Relaxed point defects in SiP (Cmc21)

Each is one defect in a periodic cell, named by the atoms that it adds and removes. Nearby atoms may have rearranged, and its site needn't be the most stable one. Unless it was free, the lattice is the bulk crystal's, which may come from another functional.

One interstitial Si atom (P36Si37, charge -1, atomic moments summing to 0.3 μB), loosely relaxed in r2SCAN+rVV10:
73
Lattice="-10.5526 0 0 -5.2763 -10.2542 0 0 0 13.8282" pbc="T T T"
Si -8.911 -6.932 0.436
Si -5.214 -6.961 0.477
Si -12.326 -6.847 0.6
Si -8.813 -1.382 1.327
Si -5.269 -1.368 1.345
Si -1.777 -1.355 1.331
P -7.086 -7.5 1.588
Si -10.544 -4.206 1.607
Si -3.575 -4.211 1.615
P -10.547 -0.049 1.825
P -3.539 -0.01 1.842
Si -7.044 -4.214 1.884
P -7.055 -0.07 1.881
P -10.536 -6.456 1.966
P -3.572 -6.462 1.978
P -1.784 -3.24 2.603
P -8.866 -3.145 2.691
P -5.245 -3.135 2.697
Si -7.002 -6.085 3.3
P -12.315 -7.829 4.935
P -8.788 -7.75 4.898
P -5.285 -7.753 4.894
P -1.749 -0.714 5.544
P -10.568 -4.636 5.6
P -3.509 -4.632 5.6
P -8.768 -0.736 5.582
P -5.282 -0.735 5.586
P -7.037 -4.596 5.666
Si -7.033 -8.737 5.943
Si -14.074 -8.772 5.994
Si -10.548 -8.768 5.989
Si -12.31 -5.953 6.18
Si -8.797 -5.914 6.189
Si -5.266 -5.915 6.189
Si -10.541 -1.114 6.94
Si -3.498 -1.114 6.942
Si -7.024 -1.13 6.995
Si -10.551 -3.392 7.527
Si -3.514 -3.392 7.532
Si -7.028 -3.384 7.619
Si -14.038 -8.854 8.329
Si -10.552 -8.848 8.323
Si -7.02 -8.821 8.284
Si -12.293 -6.016 8.516
Si -8.786 -6.002 8.52
Si -5.245 -6.001 8.521
P -12.286 -10.179 8.936
P -8.764 -10.139 8.878
P -5.266 -10.143 8.878
P -12.302 -3.788 8.908
P -8.815 -3.782 8.95
P -5.235 -3.781 8.96
P -14.048 -6.974 9.578
P -10.533 -6.971 9.575
P -7.015 -6.961 9.553
P -3.528 -2.453 11.81
P -10.555 -2.442 11.799
P -7.033 -2.61 11.903
P -14.011 -9.604 12.308
P -10.622 -9.608 12.318
P -7.042 -9.516 12.334
P -12.322 -5.577 12.532
P -8.779 -5.553 12.505
P -5.316 -5.581 12.531
Si -8.765 -1.531 12.831
Si -5.31 -1.529 12.848
Si -1.766 -1.463 12.827
Si -10.561 -4.279 13.1
Si -3.546 -4.293 13.11
Si -7.047 -4.362 13.33
Si -8.876 -9.155 13.665
Si -5.209 -9.177 13.665
Si -12.323 -9.126 13.756

One interstitial Si atom (P36Si37, charge -3, atomic moments summing to 0.3 μB), loosely relaxed in r2SCAN+rVV10:
73
Lattice="-10.5526 0 0 -5.2763 -10.2542 0 0 0 13.8282" pbc="T T T"
Si -12.291 -6.812 0.46
Si -8.775 -6.8 0.547
Si -5.253 -6.79 0.516
Si -1.767 -1.378 1.34
Si -3.538 -4.14 1.419
Si -5.286 -1.367 1.387
Si -8.779 -1.349 1.401
Si -10.546 -4.179 1.501
Si -7.02 -4.166 1.559
P -10.565 -6.404 1.887
P -7.013 -6.407 1.916
P -3.488 -6.367 1.852
P -10.573 -0.047 1.913
P -7.035 -0.022 1.944
P -3.519 -0.049 1.915
P -1.778 -3.261 2.552
P -8.731 -3.191 2.699
P -5.321 -3.196 2.703
Si -6.993 -2.306 4.337
P -12.331 -7.833 4.925
P -8.796 -7.849 4.905
P -5.306 -7.811 4.895
P -5.329 -0.794 5.505
P -8.794 -0.744 5.512
P -10.552 -4.683 5.629
P -3.519 -4.659 5.621
P -7.084 -4.597 5.64
P -1.769 -0.776 5.554
Si -10.536 -8.801 5.933
Si -14.102 -8.752 5.971
Si -7.043 -8.8 5.954
Si -12.319 -5.988 6.199
Si -8.8 -6.031 6.201
Si -5.309 -5.953 6.162
Si -10.567 -1.186 6.947
Si -7.064 -1.227 6.865
Si -3.519 -1.158 6.941
Si -10.556 -3.444 7.543
Si -3.53 -3.425 7.547
Si -7.086 -3.437 7.586
Si -14.085 -8.874 8.298
Si -10.552 -8.902 8.272
Si -7.032 -8.901 8.302
Si -12.32 -6.081 8.542
Si -8.821 -6.113 8.531
Si -5.284 -6.052 8.508
P -12.313 -10.201 8.809
P -8.778 -10.198 8.884
P -5.282 -10.211 8.873
P -12.32 -3.852 8.927
P -5.293 -3.835 8.931
P -8.823 -3.898 8.958
P -10.58 -7.079 9.598
P -14.082 -7.014 9.592
P -7.026 -7.038 9.561
P -3.486 -2.402 11.747
P -10.516 -2.394 11.798
P -7.004 -2.387 11.807
P -12.244 -5.682 12.301
P -14.064 -9.515 12.415
P -10.516 -9.524 12.413
P -7.022 -9.481 12.417
P -5.24 -5.575 12.401
P -8.744 -5.566 12.459
Si -1.744 -1.452 12.832
Si -3.418 -4.326 12.933
Si -8.77 -1.474 12.887
Si -5.232 -1.487 12.876
Si -10.563 -4.304 13.004
Si -6.977 -4.258 13.051
Si -12.3 -9.093 13.773
Si -8.789 -9.078 13.801
Si -5.268 -9.075 13.797

One interstitial P atom (P37Si36, charge +1), loosely relaxed in r2SCAN+rVV10:
73
Lattice="-10.5526 0 0 -5.2763 -10.2542 0 0 0 13.8282" pbc="T T T"
Si -12.383 -9.04 0.086
Si -8.87 -9.043 0.085
Si -5.356 -9.037 0.087
Si -12.38 -6.767 0.653
Si -8.853 -6.766 0.661
Si -5.333 -6.765 0.661
Si -5.348 -1.338 1.434
Si -1.837 -1.336 1.441
Si -8.882 -1.248 1.437
Si -10.724 -4.192 1.6
Si -3.601 -4.155 1.635
Si -7.047 -4.203 1.684
P -10.624 -6.39 2.048
P -3.58 -6.375 2.048
P -7.099 -0.012 2.033
P -3.601 -0.028 2.017
P -0.105 0 2.038
P -7.094 -6.413 2.063
P -8.923 -3.217 2.574
P -5.338 -3.194 2.725
P -1.858 -3.206 2.711
P -9.579 -2.873 4.654
P -12.223 -7.911 4.77
P -8.721 -7.913 4.823
P -5.223 -7.888 4.822
P -6.967 -4.743 5.517
P -3.482 -4.727 5.5
P -8.701 -0.758 5.51
P -5.196 -0.813 5.475
P -1.7 -0.809 5.481
P -10.454 -4.773 5.58
Si -6.968 -8.853 5.895
Si -13.976 -8.752 5.869
Si -10.483 -8.848 5.886
Si -12.312 -6.08 6.041
Si -8.669 -6.08 6.115
Si -5.217 -6.045 6.105
Si -10.493 -1.193 6.856
Si -6.933 -1.209 6.868
Si -3.443 -1.208 6.871
Si -6.98 -3.489 7.429
Si -3.463 -3.489 7.435
Si -10.478 -3.468 7.484
Si -13.978 -8.898 8.216
Si -10.476 -8.922 8.227
Si -6.96 -8.918 8.233
Si -12.233 -6.11 8.407
Si -5.195 -6.098 8.442
Si -8.707 -6.103 8.453
P -15.729 -10.218 8.787
P -12.228 -10.23 8.8
P -8.712 -10.232 8.806
P -12.256 -3.891 8.821
P -8.714 -3.873 8.844
P -5.217 -3.868 8.823
P -10.482 -7.05 9.483
P -6.948 -7.057 9.509
P -13.984 -7.042 9.505
P -10.616 -2.339 11.862
P -7.098 -2.35 11.887
P -3.578 -2.342 11.865
P -14.143 -9.428 12.533
P -10.625 -9.421 12.521
P -7.106 -9.421 12.523
P -12.38 -5.534 12.546
P -8.847 -5.527 12.563
P -5.35 -5.518 12.57
Si -8.861 -1.397 12.921
Si -5.335 -1.389 12.925
Si -1.824 -1.39 12.927
Si -10.624 -4.224 13.096
Si -3.586 -4.214 13.128
Si -7.113 -4.211 13.155

One interstitial P atom (P37Si36, charge +3), loosely relaxed in r2SCAN+rVV10:
73
Lattice="-10.5526 0 0 -5.2763 -10.2542 0 0 0 13.8282" pbc="T T T"
Si -12.336 -9.052 0.02
Si -8.814 -9.095 0.028
Si -5.297 -9.095 0.023
Si -8.817 -6.824 0.585
Si -5.273 -6.824 0.587
Si -12.323 -6.799 0.654
Si -7.073 -4.304 1.362
Si -1.776 -1.37 1.395
Si -8.792 -1.291 1.375
Si -5.315 -1.282 1.362
Si -10.622 -4.253 1.662
Si -3.478 -4.26 1.659
P -12.338 -10.253 1.998
P -10.552 -6.46 2.032
P -3.547 -6.463 2.038
P -7.05 -6.445 1.966
P -3.537 -0.054 1.989
P -0.032 -0.051 1.985
P -8.703 -3.264 2.51
P -5.411 -3.271 2.475
P -1.781 -3.228 2.704
P -6.96 -2.835 4.184
P -8.776 -7.851 4.775
P -12.309 -7.846 4.776
P -5.282 -7.847 4.776
P -1.739 -0.756 5.44
P -10.553 -4.633 5.467
P -3.502 -4.634 5.469
P -8.781 -0.779 5.497
P -5.273 -0.792 5.491
P -7.025 -4.623 5.606
Si -14.062 -8.79 5.842
Si -10.545 -8.79 5.826
Si -7.026 -8.792 5.872
Si -12.297 -5.968 6.025
Si -8.856 -5.987 6.015
Si -5.19 -5.984 6.032
Si -3.469 -1.157 6.848
Si -10.556 -1.15 6.861
Si -7.022 -1.108 6.906
Si -10.551 -3.418 7.428
Si -3.496 -3.421 7.428
Si -7.025 -3.352 7.55
Si -14.058 -8.869 8.187
Si -10.518 -8.88 8.172
Si -7.014 -8.872 8.21
Si -12.282 -6.03 8.368
Si -8.732 -6.017 8.384
Si -5.27 -6.015 8.395
P -8.766 -10.186 8.784
P -5.248 -10.179 8.793
P -12.282 -10.138 8.815
P -12.295 -3.821 8.811
P -8.806 -3.815 8.841
P -5.233 -3.807 8.84
P -14.047 -6.98 9.41
P -10.509 -6.987 9.39
P -7.005 -6.986 9.455
P -10.556 -2.379 11.848
P -7.044 -2.364 11.762
P -3.526 -2.381 11.838
P -14.084 -9.452 12.458
P -10.577 -9.451 12.467
P -7.055 -9.464 12.461
P -8.855 -5.612 12.457
P -5.236 -5.607 12.466
P -12.321 -5.504 12.597
Si -5.3 -1.425 12.842
Si -7.055 -4.316 12.894
Si -8.785 -1.42 12.852
Si -1.77 -1.423 12.888
Si -10.528 -4.232 13.108
Si -3.571 -4.229 13.109

One interstitial P atom (P37Si36, charge -1), loosely relaxed in r2SCAN+rVV10:
73
Lattice="-10.5526 0 0 -5.2763 -10.2542 0 0 0 13.8282" pbc="T T T"
Si -8.924 -6.855 0.4
Si -5.226 -6.891 0.436
Si -12.341 -6.763 0.566
Si -8.835 -1.287 1.286
Si -5.277 -1.265 1.306
Si -1.795 -1.276 1.283
P -7.093 -7.31 1.607
Si -10.558 -4.129 1.568
Si -3.603 -4.14 1.578
P -12.349 -10.231 1.836
P -8.82 -10.162 1.791
P -5.294 -10.212 1.768
P -10.545 -6.38 1.935
P -3.595 -6.391 1.947
Si -7.067 -4.111 1.869
P -1.806 -3.163 2.557
P -8.896 -3.045 2.651
P -5.256 -3.033 2.654
P -6.958 -5.868 3.181
P -5.268 -7.857 4.948
P -8.801 -7.844 4.937
P -12.315 -7.87 4.955
P -10.565 -4.67 5.603
P -3.516 -4.673 5.602
P -8.772 -0.782 5.614
P -5.279 -0.78 5.617
P -1.751 -0.771 5.587
P -7.039 -4.621 5.676
Si -14.067 -8.817 6.028
Si -10.551 -8.813 6.022
Si -7.037 -8.801 5.994
Si -12.31 -5.986 6.191
Si -8.791 -5.96 6.174
Si -5.276 -5.962 6.175
Si -10.541 -1.162 6.977
Si -7.022 -1.172 7.02
Si -3.501 -1.164 6.98
Si -10.553 -3.441 7.543
Si -3.517 -3.443 7.544
Si -7.031 -3.434 7.631
Si -7.026 -8.869 8.326
Si -14.05 -8.887 8.359
Si -10.547 -8.885 8.354
Si -12.295 -6.052 8.527
Si -8.783 -6.041 8.512
Si -5.252 -6.042 8.513
P -8.77 -10.187 8.916
P -5.268 -10.186 8.912
P -12.306 -3.83 8.924
P -12.291 -10.201 8.952
P -8.818 -3.829 8.965
P -5.237 -3.83 8.97
P -14.055 -6.998 9.589
P -10.53 -6.996 9.584
P -7.017 -6.988 9.564
P -10.571 -2.364 11.758
P -3.543 -2.378 11.766
P -7.045 -2.544 11.908
P -14.021 -9.528 12.261
P -10.638 -9.526 12.271
P -7.058 -9.436 12.281
P -12.339 -5.496 12.495
P -8.798 -5.475 12.465
P -5.326 -5.507 12.49
Si -8.787 -1.453 12.797
Si -5.314 -1.445 12.814
Si -1.784 -1.383 12.779
Si -10.577 -4.199 13.061
Si -3.564 -4.213 13.073
Si -7.062 -4.311 13.308
Si -8.89 -9.068 13.604
Si -5.225 -9.098 13.605
Si -12.338 -9.036 13.711

One interstitial P atom (P37Si36, charge -3), relaxed in r2SCAN+rVV10:
73
Lattice="-10.5526 0 0 -5.2763 -10.2542 0 0 0 13.8282" pbc="T T T"
Si -12.306 -6.817 0.417
Si -8.792 -6.783 0.53
Si -5.269 -6.783 0.525
Si -1.772 -1.38 1.316
Si -3.561 -4.142 1.423
Si -8.781 -1.35 1.386
Si -5.295 -1.347 1.364
Si -10.518 -4.143 1.469
Si -7.032 -4.136 1.622
P -10.586 -6.381 1.843
P -3.482 -6.374 1.832
P -12.317 -10.239 1.867
P -7.032 -6.399 1.915
P -3.521 -0.039 1.878
P -0.029 -0.05 1.883
P -1.778 -3.263 2.519
P -8.68 -3.096 2.799
P -5.35 -3.114 2.751
P -6.975 -2.023 4.109
P -8.787 -7.886 4.933
P -5.284 -7.868 4.929
P -12.311 -7.894 4.971
P -8.851 -0.783 5.535
P -5.235 -0.809 5.514
P -10.552 -4.714 5.632
P -7.071 -4.749 5.611
P -3.52 -4.689 5.615
P -1.761 -0.795 5.631
Si -10.513 -8.854 5.989
Si -14.099 -8.829 6.003
Si -7.033 -8.827 6.003
Si -8.804 -6.059 6.226
Si -12.316 -6.013 6.205
Si -5.279 -6.011 6.193
Si -7.033 -1.251 6.786
Si -10.563 -1.156 7.03
Si -3.507 -1.129 7.029
Si -7.057 -3.482 7.499
Si -10.561 -3.449 7.549
Si -3.515 -3.429 7.541
Si -14.07 -8.92 8.327
Si -10.528 -8.923 8.323
Si -7.018 -8.89 8.356
Si -12.302 -6.085 8.542
Si -5.256 -6.072 8.524
Si -8.801 -6.099 8.553
P -7.015 -0.005 8.787
P -12.314 -3.861 8.928
P -8.789 -3.869 8.914
P -5.289 -3.844 8.892
P -8.747 -10.182 8.984
P -5.28 -10.198 8.972
P -10.56 -7.056 9.613
P -14.055 -7.037 9.59
P -7.009 -7.013 9.59
P -3.508 -2.402 11.743
P -10.538 -2.398 11.773
P -7.028 -2.389 11.813
P -12.289 -5.678 12.263
P -14.101 -9.517 12.366
P -10.52 -9.516 12.358
P -7.034 -9.472 12.395
P -8.763 -5.539 12.448
P -5.289 -5.54 12.434
Si -1.755 -1.445 12.806
Si -3.44 -4.319 12.948
Si -8.8 -1.468 12.872
Si -5.25 -1.466 12.853
Si -10.613 -4.311 12.988
Si -7.027 -4.231 13.103
Si -12.318 -9.09 13.701
Si -8.802 -9.063 13.77
Si -5.282 -9.067 13.777

One interstitial P atom (P37Si36, charge +2, atomic moments summing to 0.5 μB), loosely relaxed in r2SCAN+rVV10:
73
Lattice="-10.5526 0 0 -5.2763 -10.2542 0 0 0 13.8282" pbc="T T T"
Si -12.378 -9.051 0.062
Si -8.869 -9.056 0.062
Si -5.362 -9.046 0.06
Si -12.382 -6.78 0.634
Si -8.851 -6.78 0.636
Si -5.33 -6.778 0.646
Si -5.344 -1.341 1.413
Si -1.837 -1.333 1.416
Si -8.878 -1.248 1.39
Si -10.73 -4.214 1.547
Si -3.603 -4.175 1.622
Si -7.021 -4.222 1.656
P -10.62 -6.401 2.024
P -7.094 -6.426 2.044
P -3.578 -6.391 2.035
P -7.102 -0.02 2.013
P -3.6 -0.03 2.004
P -0.098 -0.009 2.019
P -8.918 -3.231 2.508
P -5.331 -3.199 2.709
P -1.849 -3.214 2.672
P -9.769 -2.795 4.478
P -12.228 -7.897 4.817
P -8.729 -7.903 4.849
P -5.229 -7.891 4.836
P -6.959 -4.719 5.546
P -3.47 -4.699 5.524
P -5.194 -0.809 5.493
P -1.701 -0.804 5.528
P -10.418 -4.706 5.62
P -8.728 -0.822 5.572
Si -13.994 -8.786 5.869
Si -10.484 -8.844 5.921
Si -6.972 -8.841 5.926
Si -8.656 -6.062 6.136
Si -12.293 -6.034 6.051
Si -5.2 -6.033 6.106
Si -10.522 -1.172 6.95
Si -6.91 -1.224 6.904
Si -3.451 -1.193 6.911
Si -6.957 -3.491 7.484
Si -3.458 -3.472 7.471
Si -10.48 -3.438 7.561
Si -13.978 -8.937 8.223
Si -10.476 -8.92 8.26
Si -6.968 -8.904 8.266
Si -12.191 -6.08 8.425
Si -5.196 -6.088 8.45
Si -8.713 -6.083 8.483
P -12.225 -10.243 8.833
P -8.714 -10.225 8.849
P -15.742 -10.198 8.861
P -12.258 -3.874 8.871
P -8.702 -3.858 8.891
P -5.199 -3.87 8.87
P -13.962 -7.047 9.449
P -10.474 -7.046 9.519
P -6.947 -7.035 9.525
P -3.576 -2.354 11.845
P -10.618 -2.348 11.824
P -7.091 -2.361 11.853
P -14.144 -9.433 12.511
P -10.623 -9.432 12.496
P -7.109 -9.431 12.495
P -8.843 -5.552 12.53
P -12.386 -5.546 12.525
P -5.351 -5.524 12.557
Si -8.859 -1.409 12.876
Si -5.335 -1.4 12.901
Si -1.821 -1.4 12.898
Si -10.618 -4.24 13.046
Si -7.122 -4.22 13.12
Si -3.586 -4.22 13.109

One interstitial P atom (P37Si36, charge -2, atomic moments summing to 0.4 μB), loosely relaxed in r2SCAN+rVV10:
73
Lattice="-10.5526 0 0 -5.2763 -10.2542 0 0 0 13.8282" pbc="T T T"
Si -12.196 -6.765 0.447
Si -5.158 -6.734 0.525
Si -8.673 -6.73 0.556
Si -8.69 -1.288 1.341
Si -5.183 -1.305 1.345
Si -1.673 -1.325 1.316
Si -3.487 -4.114 1.42
Si -10.499 -4.137 1.508
Si -6.904 -4.1 1.604
P -3.382 -6.337 1.847
P -12.215 -10.212 1.864
P -8.695 -10.247 1.887
P -10.479 -6.366 1.889
P -6.908 -6.349 1.935
P -10.476 0.001 1.883
P -1.719 -3.204 2.542
P -8.72 -3.157 2.598
P -5.248 -3.061 2.754
P -6.796 -1.947 4.193
P -12.437 -7.942 4.94
P -8.888 -7.935 4.919
P -5.389 -7.93 4.934
P -10.65 -4.765 5.614
P -7.169 -4.775 5.599
P -3.618 -4.745 5.604
P -8.95 -0.862 5.589
P -5.444 -0.878 5.569
P -1.877 -0.846 5.609
Si -10.64 -8.878 5.95
Si -14.203 -8.898 6.003
Si -7.145 -8.882 5.998
Si -12.415 -6.066 6.184
Si -8.904 -6.104 6.207
Si -5.383 -6.055 6.181
Si -7.179 -1.267 6.94
Si -10.696 -1.219 7.03
Si -3.604 -1.231 7.008
Si -10.661 -3.51 7.542
Si -7.15 -3.531 7.513
Si -3.604 -3.507 7.536
Si -14.186 -8.96 8.337
Si -10.641 -8.976 8.292
Si -7.136 -8.944 8.349
Si -8.898 -6.153 8.537
Si -12.396 -6.145 8.519
Si -5.362 -6.115 8.517
P -8.871 -10.247 8.944
P -12.404 -3.93 8.924
P -8.889 -3.928 8.913
P -5.376 -3.894 8.897
P -7.133 -0.012 8.877
P -5.397 -10.249 8.964
P -14.158 -7.072 9.576
P -10.654 -7.113 9.586
P -7.113 -7.065 9.582
P -3.4 -2.349 11.736
P -10.435 -2.334 11.774
P -6.913 -2.332 11.793
P -12.138 -5.579 12.314
P -13.985 -9.431 12.364
P -10.404 -9.445 12.366
P -6.929 -9.416 12.399
P -5.165 -5.502 12.423
P -8.64 -5.474 12.48
Si -8.682 -1.383 12.832
Si -5.139 -1.401 12.834
Si -1.657 -1.386 12.807
Si -3.335 -4.258 12.951
Si -10.46 -4.225 13.004
Si -6.881 -4.173 13.086
Si -12.2 -9.035 13.714
Si -8.688 -9.009 13.784
Si -5.175 -9.014 13.778

Si in place of one P atom (P35Si37, charge +1), loosely relaxed in r2SCAN+rVV10:
72
Lattice="-10.5526 0 0 -5.2763 -10.2542 0 0 0 13.8282" pbc="T T T"
Si -12.337 -9.046 0.068
Si -8.823 -9.046 0.065
Si -5.304 -9.034 0.058
Si -5.295 -6.77 0.648
Si -12.322 -6.78 0.664
Si -8.81 -6.779 0.663
Si -8.817 -1.331 1.434
Si -5.304 -1.337 1.43
Si -1.787 -1.326 1.438
Si -10.581 -4.162 1.62
Si -7.063 -4.159 1.648
Si -3.553 -4.164 1.65
P -10.568 -6.379 2.044
P -3.548 -6.394 2.049
P -7.066 -0.027 2.001
P -3.553 -0.026 1.997
P -0.03 -0.002 2.005
P -7.045 -6.39 2.053
P -8.832 -3.206 2.682
P -5.308 -3.203 2.693
P -1.785 -3.207 2.673
P -12.263 -7.9 4.823
P -8.831 -7.898 4.817
Si -5.267 -7.917 4.782
P -10.545 -4.726 5.516
P -7.05 -4.662 5.519
P -3.482 -4.662 5.519
P -8.738 -0.886 5.465
P -1.769 -0.878 5.465
P -5.253 -0.823 5.486
Si -14.009 -8.916 5.78
Si -7.08 -8.911 5.775
Si -10.543 -8.856 5.893
Si -5.26 -5.948 5.979
Si -12.3 -6.026 6.081
Si -8.775 -6.026 6.076
Si -10.528 -1.221 6.833
Si -6.993 -1.221 6.878
Si -3.503 -1.216 6.88
Si -10.542 -3.484 7.446
Si -7.024 -3.476 7.473
Si -3.504 -3.472 7.472
Si -14.058 -8.935 8.163
Si -10.529 -8.914 8.227
Si -7.006 -8.928 8.16
Si -12.27 -6.081 8.418
Si -8.778 -6.081 8.413
Si -5.243 -6.081 8.371
P -15.804 -10.23 8.754
P -12.292 -10.22 8.789
P -8.753 -10.215 8.796
P -12.29 -3.864 8.846
P -8.785 -3.865 8.845
P -5.26 -3.885 8.848
P -14.053 -7.059 9.393
P -6.991 -7.054 9.391
P -10.521 -7.04 9.481
P -10.564 -2.353 11.861
P -7.05 -2.355 11.876
P -3.523 -2.358 11.893
P -14.092 -9.42 12.5
P -10.577 -9.427 12.499
P -7.059 -9.418 12.498
P -12.329 -5.549 12.559
P -8.797 -5.544 12.558
P -5.29 -5.537 12.552
Si -8.814 -1.39 12.916
Si -5.291 -1.393 12.92
Si -1.758 -1.385 12.919
Si -10.568 -4.235 13.115
Si -7.053 -4.229 13.136
Si -3.533 -4.238 13.14

P in place of one Si atom (P37Si35, charge -1), loosely relaxed in r2SCAN+rVV10:
72
Lattice="-10.5526 0 0 -5.2763 -10.2542 0 0 0 13.8282" pbc="T T T"
Si -5.264 -6.776 0.549
Si -12.298 -6.781 0.558
Si -8.782 -6.78 0.559
Si -5.273 -1.358 1.336
Si -8.793 -1.349 1.347
Si -1.755 -1.346 1.354
Si -7.036 -4.178 1.545
Si -3.52 -4.18 1.546
Si -10.555 -4.179 1.553
P -7.026 -6.4 1.945
P -3.511 -6.403 1.945
P -10.554 -0.03 1.921
P -7.035 -0.044 1.914
P -3.527 -0.042 1.918
P -10.545 -6.402 1.951
P -8.794 -3.226 2.607
P -5.279 -3.227 2.604
P -1.765 -3.227 2.609
P -12.322 -7.894 4.915
P -8.806 -7.88 4.916
P -5.306 -7.815 4.947
P -8.834 -0.784 5.461
P -5.292 -0.828 5.48
P -1.747 -0.78 5.462
P -10.557 -4.744 5.608
P -3.562 -4.781 5.671
P -6.996 -4.741 5.695
Si -10.561 -8.878 5.949
Si -7.041 -8.851 5.942
Si -14.11 -8.844 5.924
Si -12.311 -6.046 6.202
Si -8.786 -6.03 6.206
Si -5.285 -6.059 6.34
Si -3.505 -1.247 6.845
Si -10.562 -1.224 6.865
Si -7.077 -1.206 6.853
Si -10.54 -3.493 7.528
Si -3.504 -3.442 7.51
Si -6.995 -3.402 7.557
Si -14.098 -8.95 8.25
Si -10.553 -8.991 8.287
Si -7.076 -8.981 8.27
Si -12.312 -6.124 8.533
Si -8.765 -6.118 8.537
P -5.302 -6.061 8.623
P -5.212 -3.02 8.821
P -3.54 -0.096 8.813
P -7.072 -0.009 8.798
P -0.013 -0.022 8.817
P -12.303 -3.892 8.902
P -8.767 -3.885 8.916
P -14.112 -7.115 9.53
P -6.991 -7.146 9.529
P -10.533 -7.114 9.557
P -10.54 -2.359 11.785
P -7.025 -2.36 11.772
P -3.494 -2.363 11.776
P -14.066 -9.445 12.421
P -10.548 -9.448 12.421
P -7.033 -9.446 12.422
P -12.297 -5.539 12.463
P -8.783 -5.537 12.464
P -5.264 -5.534 12.45
Si -8.78 -1.411 12.838
Si -5.261 -1.416 12.825
Si -1.746 -1.41 12.846
Si -10.546 -4.231 13.044
Si -7.028 -4.23 13.035
Si -3.509 -4.232 13.038
Si -12.31 -9.061 13.809
Si -8.794 -9.06 13.812
Si -5.277 -9.057 13.808

P in place of one Si atom (P73Si71, charge +1), relaxed in r2SCAN+rVV10:
144
Lattice="-8.7938 -10.2542 0 3.5175 0 13.8282 -12.3113 10.2542 0" pbc="T T T"
Si -8.792 -9.025 0.005
Si -17.587 1.228 0.005
Si -14.071 1.228 0.007
Si -10.555 1.228 0.008
Si -7.038 1.229 0.005
Si -3.519 1.231 0
Si -12.311 -6.756 0.58
Si -8.792 -6.757 0.579
Si -17.585 3.498 0.578
Si -14.069 3.498 0.579
Si -10.551 3.498 0.58
Si -7.034 3.497 0.581
Si -15.829 -1.321 1.362
Si -12.313 -1.319 1.368
Si -8.797 -1.319 1.362
Si -5.279 -1.318 1.357
Si -1.76 -1.318 1.358
Si -10.553 8.933 1.362
Si -14.069 -4.148 1.567
Si -10.55 -4.147 1.562
Si -7.034 -4.147 1.557
Si -3.515 -4.147 1.561
Si -12.308 6.107 1.561
Si -8.79 6.106 1.563
P -17.588 -0.012 1.938
P -14.073 -0.011 1.942
P -10.554 -0.01 1.943
P -7.038 -0.011 1.938
P -3.52 -0.009 1.933
P -0.001 -0.009 1.939
P -10.55 -6.371 1.964
P -7.033 -6.369 1.964
P -15.827 3.884 1.965
P -12.309 3.883 1.965
P -8.791 3.883 1.966
P -5.273 3.882 1.967
P -15.827 -3.195 2.619
P -12.308 -3.197 2.619
P -8.791 -3.196 2.615
P -5.276 -3.194 2.611
P -14.068 7.062 2.613
P -10.55 7.058 2.616
P -8.788 -7.929 4.883
P -17.575 2.326 4.867
P -14.061 2.326 4.882
P -10.546 2.328 4.884
P -7.031 2.33 4.883
P -3.522 2.321 4.869
P -12.298 -0.856 5.543
P -1.755 -0.85 5.528
P -15.825 -0.848 5.539
P -8.785 -0.848 5.539
P -10.543 9.402 5.529
P -10.554 -4.75 5.578
P -7.023 -4.748 5.579
P -3.507 -4.742 5.565
P -5.273 -0.858 5.551
P -12.307 5.498 5.578
P -8.786 5.504 5.58
P -5.273 5.511 5.563
Si -7.016 -8.884 5.92
Si -15.818 1.374 5.935
Si -12.301 1.372 5.941
Si -8.789 1.379 5.941
Si -5.28 1.371 5.937
Si -1.765 1.371 5.92
Si -5.253 -6.063 6.131
Si -8.788 -6.038 6.077
Si -3.53 4.188 6.131
Si -14.065 4.192 6.153
Si -10.546 4.194 6.155
Si -7.027 4.197 6.153
Si -17.583 -1.234 6.929
Si -14.065 -1.229 6.927
Si -10.536 -1.221 6.936
Si -7.04 -1.222 6.94
Si -3.506 -1.229 6.932
Si 0.006 -1.246 6.913
Si -14.072 -3.501 7.495
Si -10.563 -3.503 7.499
Si -7.012 -3.503 7.502
Si -3.5 -3.504 7.499
Si -12.304 6.74 7.503
Si -8.79 6.746 7.509
Si -7.044 -8.957 8.252
Si -15.828 1.322 8.275
Si -12.309 1.32 8.282
Si -8.788 1.326 8.283
Si -5.269 1.324 8.278
Si -1.74 1.299 8.252
P -8.789 -6.119 8.393
Si -5.263 -6.1 8.463
Si -14.074 4.143 8.495
Si -10.55 4.143 8.494
Si -7.023 4.147 8.494
Si -3.522 4.156 8.463
P -8.789 -3.979 8.876
P -12.311 -3.885 8.889
P -5.264 -3.886 8.89
P -1.753 -3.888 8.895
P -17.591 0.024 8.865
P -14.072 0.014 8.858
P -10.545 0.016 8.865
P -7.029 0.018 8.868
P -3.507 0.026 8.867
P 0.003 -0.007 8.851
P -10.55 6.366 8.897
P -7.026 6.37 8.893
P -7.092 -7.034 9.481
P -12.314 3.187 9.549
P -8.785 3.193 9.549
P -1.695 3.222 9.481
P -15.847 3.187 9.551
P -5.252 3.189 9.552
P -14.072 -2.338 11.797
P -10.551 -2.338 11.799
P -7.042 -2.337 11.798
P -3.522 -2.336 11.795
P -0.002 -2.335 11.796
P -8.795 7.918 11.795
P -15.829 0.841 12.446
P -12.311 0.841 12.446
P -8.795 0.84 12.448
P -5.279 0.841 12.447
P -1.763 0.845 12.441
P 1.76 0.846 12.442
P -8.796 -5.515 12.479
P -5.282 -5.519 12.475
P -1.76 -5.517 12.475
P -10.554 4.738 12.476
P -7.035 4.737 12.476
P -3.515 4.736 12.478
Si -12.314 -1.382 12.849
Si -5.281 -1.382 12.849
Si -1.763 -1.381 12.845
Si 1.758 -1.38 12.846
Si -15.831 -1.383 12.85
Si -8.797 -1.381 12.856
Si -3.52 -4.212 13.048
Si -10.554 -4.209 13.058
Si -7.038 -4.21 13.054
Si -12.312 6.044 13.052
Si -8.795 6.044 13.052
Si -5.277 6.043 13.053
